Relaxed surfaces of Sc2HfN3 (Immm)

Miller indices refer to the conventional cell with roughly a = 3.2 Å, b = 4.5 Å, c = 9.6 Å. A slab's termination, or an adsorbate's site, needn't be the most stable one. Unless it was free, the lattice is the bulk crystal's, which may come from another functional.

A (010) slab (5 Hf, 15 N and 10 Sc atoms), relaxed in r2SCAN:
30
Lattice="3.1863 0 0 0 9.5578 0 0 0 23.9883" pbc="T T F"
N 1.593 1.541 7.506
N 1.593 4.779 7.543
N 1.593 8.017 7.506
Hf 0 0 7.645
Sc 0 3.194 7.561
Sc 0 6.363 7.561
N 0 0 9.719
N 0 3.211 9.713
N 0 6.347 9.713
Sc 1.593 1.631 9.789
Hf 1.593 4.779 9.775
Sc 1.593 7.927 9.789
Hf 0 0 11.994
N 1.593 1.567 11.994
Sc 0 3.177 11.994
N 1.593 4.779 11.994
Sc 0 6.381 11.994
N 1.593 7.991 11.994
Sc 1.593 1.631 14.2
Hf 1.593 4.779 14.214
Sc 1.593 7.927 14.2
N 0 0 14.27
N 0 3.211 14.276
N 0 6.347 14.276
Hf 0 0 16.344
Sc 0 3.194 16.427
N 1.593 4.779 16.445
Sc 0 6.363 16.427
N 1.593 1.541 16.483
N 1.593 8.017 16.483

A (103) slab (5 Hf, 15 N and 10 Sc atoms), relaxed in r2SCAN:
30
Lattice="4.4942 0 0 -2.2471 6.7587 0 0 0 24.0598" pbc="T T F"
N 0 2.208 7.533
N 0 6.755 7.526
Hf 0 0.012 7.634
Sc 2.247 2.25 7.61
Sc 0 4.491 7.594
N 2.247 4.538 7.568
N 0 4.5 9.75
N 2.247 6.741 9.706
Sc 2.247 0.011 9.827
Sc 0 2.257 9.805
N 2.247 2.272 9.77
Hf 2.247 4.485 9.812
N 2.247 0.014 12.046
N 0 2.252 12.03
Hf 2.247 2.252 12.03
Sc 0 4.519 12.034
N 2.247 4.491 12.014
Sc 2.247 6.745 12.026
Hf 2.247 0.02 14.248
Sc 2.247 4.494 14.232
N 0 0.005 14.31
Sc 0 2.248 14.255
N 2.247 2.232 14.29
N 0 4.522 14.354
Sc 2.247 2.255 16.45
Hf 0 4.493 16.426
Sc 0 0.014 16.466
N 0 2.297 16.527
N 2.247 4.509 16.533
N 0 6.726 16.492

A (105) slab (7 Hf, 21 N and 14 Sc atoms), relaxed in r2SCAN:
42
Lattice="4.4942 0 0 -2.2471 9.2892 0 0 0 25.9459" pbc="T T F"
N 2.247 1.848 7.56
Sc 0.001 1.886 7.561
N 0 3.876 8.079
Hf 2.247 3.889 8.211
N 2.247 6.009 8.626
Sc 0 6.014 8.73
Sc 2.247 8.079 9.229
N 0 8.162 9.215
N 0 1.066 9.541
Hf 2.247 0.992 9.551
N 2.247 3.283 10.186
Sc 0 3.292 10.309
N 0 5.482 10.809
Sc 2.247 5.467 10.86
N 2.247 7.659 11.333
Hf 0 7.653 11.395
N 2.247 0.533 11.811
Sc 0 0.555 11.879
N 0 2.724 12.421
Sc 2.247 2.699 12.385
Hf 0 4.917 12.973
N 2.247 4.917 12.973
N 0 7.111 13.525
Sc 2.247 7.136 13.561
N 0 0.012 14.135
Sc 0 9.279 14.067
Hf 0 2.181 14.551
N 2.247 2.175 14.613
N 0 4.352 15.137
Sc 2.247 4.367 15.085
Sc 0 6.542 15.637
N 2.247 6.551 15.76
N 0 8.768 16.405
Hf 2.247 8.842 16.395
N 0 1.673 16.731
Sc 2.247 1.755 16.717
Sc 0 3.82 17.216
N 2.247 3.825 17.319
Hf 2.247 5.945 17.735
N 0 5.958 17.867
Sc -0.001 7.948 18.385
N 2.247 7.987 18.386
